Relaxed point defects in Tb2Ge2O7 (Fd-3m)

Each is one defect in a periodic cell, named by the atoms that it adds and removes. Nearby atoms may have rearranged, and its site needn't be the most stable one. Unless it was free, the lattice is the bulk crystal's, which may come from another functional.

One O vacancy (Ge24O83Tb24), relaxed in r2SCAN:
131
Lattice="9.9447 -4.9724 4.9724 19.8895 0 0 14.9171 -4.9724 19.8895" pbc="T T T"
Ge 9.948 -0.001 0
O 21.093 -0.782 1.212
O 11.185 -0.761 1.254
O 13.665 -1.26 1.748
O 3.761 -1.191 1.662
Ge 4.969 -2.471 2.473
Tb 9.962 -2.487 2.504
Ge 14.91 -2.499 2.504
Tb 19.916 -2.46 2.494
O 23.613 -3.226 3.713
O 15.663 -1.261 3.747
O 5.722 -1.227 3.713
O 8.696 -1.241 3.727
O 18.636 -1.246 3.732
O 21.639 -1.206 3.693
O 13.701 -3.31 3.787
O 11.692 -1.279 3.766
O 11.148 -3.76 4.192
O 21.132 -3.719 4.213
Ge 22.375 -2.463 4.95
Tb 24.848 -4.967 4.978
Tb 7.449 -2.484 4.97
Tb 17.405 -2.491 4.977
Ge 12.428 -2.59 5.076
O 9.174 -3.729 6.215
O 16.109 -3.731 6.217
O 19.128 -3.731 6.217
O 23.13 -3.729 6.215
O 26.099 -3.729 6.215
O 11.148 -1.706 6.246
O 21.132 -1.726 6.205
Ge 12.436 -4.854 7.34
Tb 17.407 -4.969 7.455
Ge 22.372 -4.994 7.481
Tb 27.336 -4.975 7.461
Ge 9.913 -2.474 7.472
Ge 19.893 -2.486 7.459
Tb 24.848 -2.491 7.454
Tb 15.042 -2.408 7.541
O 11.148 -3.698 8.241
O 21.13 -3.74 8.219
O 13.706 -4.148 8.65
O 23.61 -4.234 8.718
O 8.673 -3.242 8.699
O 18.652 -3.239 8.704
O 16.188 -3.724 9.198
O 26.089 -3.738 9.193
Ge 14.914 -4.959 9.93
Tb 19.907 -4.99 9.946
Tb 29.861 -4.98 9.918
Tb 12.43 -2.49 9.928
Tb 22.372 -2.489 9.949
Ge 27.332 -2.489 9.941
Ge 24.854 -4.99 9.958
O 33.558 -6.199 10.684
O 23.645 -6.274 10.769
O 16.147 -5.723 11.181
O 26.128 -5.723 11.193
O 11.196 -3.735 11.179
O 14.159 -3.72 11.175
O 18.167 -3.727 11.199
O 21.131 -3.729 11.193
O 24.096 -3.748 11.196
O 28.108 -3.726 11.185
O 18.62 -6.215 11.679
O 28.595 -6.218 11.677
Tb 12.434 -4.971 12.429
Ge 17.392 -4.972 12.432
Tb 22.367 -4.989 12.431
Ge 27.366 -4.958 12.43
O 16.157 -3.728 13.185
O 26.105 -3.735 13.187
O 16.632 -6.216 13.672
O 20.627 -6.203 13.688
O 23.626 -6.199 13.689
O 26.61 -6.208 13.684
O 30.596 -6.217 13.672
O 33.559 -6.22 13.673
O 18.635 -4.214 13.685
O 28.599 -4.215 13.67
O 11.194 -3.731 14.157
O 21.122 -3.725 14.17
Ge 27.371 -7.459 14.937
Tb 14.918 -4.985 14.923
Ge 19.881 -4.973 14.926
Ge 29.841 -4.967 14.915
Tb 24.84 -4.935 14.936
O 18.636 -6.219 15.674
O 28.598 -6.208 15.678
O 26.111 -6.698 16.162
O 36.039 -6.712 16.156
O 21.132 -5.729 16.166
O 31.074 -5.726 16.159
O 23.627 -6.211 16.646
O 33.552 -6.226 16.645
Tb 19.867 -7.478 17.366
Ge 24.868 -7.456 17.398
Tb 29.835 -7.464 17.416
Ge 34.798 -7.467 17.403
Tb 17.395 -4.972 17.419
Ge 22.394 -4.971 17.389
Tb 27.351 -4.97 17.401
Ge 32.309 -4.973 17.403
O 23.625 -8.22 18.639
O 33.553 -8.215 18.649
O 18.653 -6.23 18.63
O 21.638 -6.225 18.639
O 25.624 -6.214 18.648
O 31.549 -6.214 18.647
O 35.544 -6.229 18.633
O 28.586 -6.214 18.651
Tb 20.014 -5.055 19.811
Ge 22.399 -7.479 19.89
Tb 27.344 -7.463 19.892
Ge 32.305 -7.455 19.892
Tb 37.292 -7.442 19.893
Ge 34.775 -4.986 19.878
O 23.624 -6.218 20.642
O 33.535 -6.213 20.645
O 23.139 -8.713 21.13
O 26.103 -8.707 21.132
O 33.081 -8.699 21.129
O 36.057 -8.693 21.138
O 39.021 -8.689 21.123
O 21.16 -6.712 21.128
O 31.061 -6.707 21.142
O 29.068 -8.71 21.152
O 31.1 -8.707 23.126
O 41.009 -8.695 23.126
O 23.592 -9.192 23.619
O 33.567 -9.191 23.621
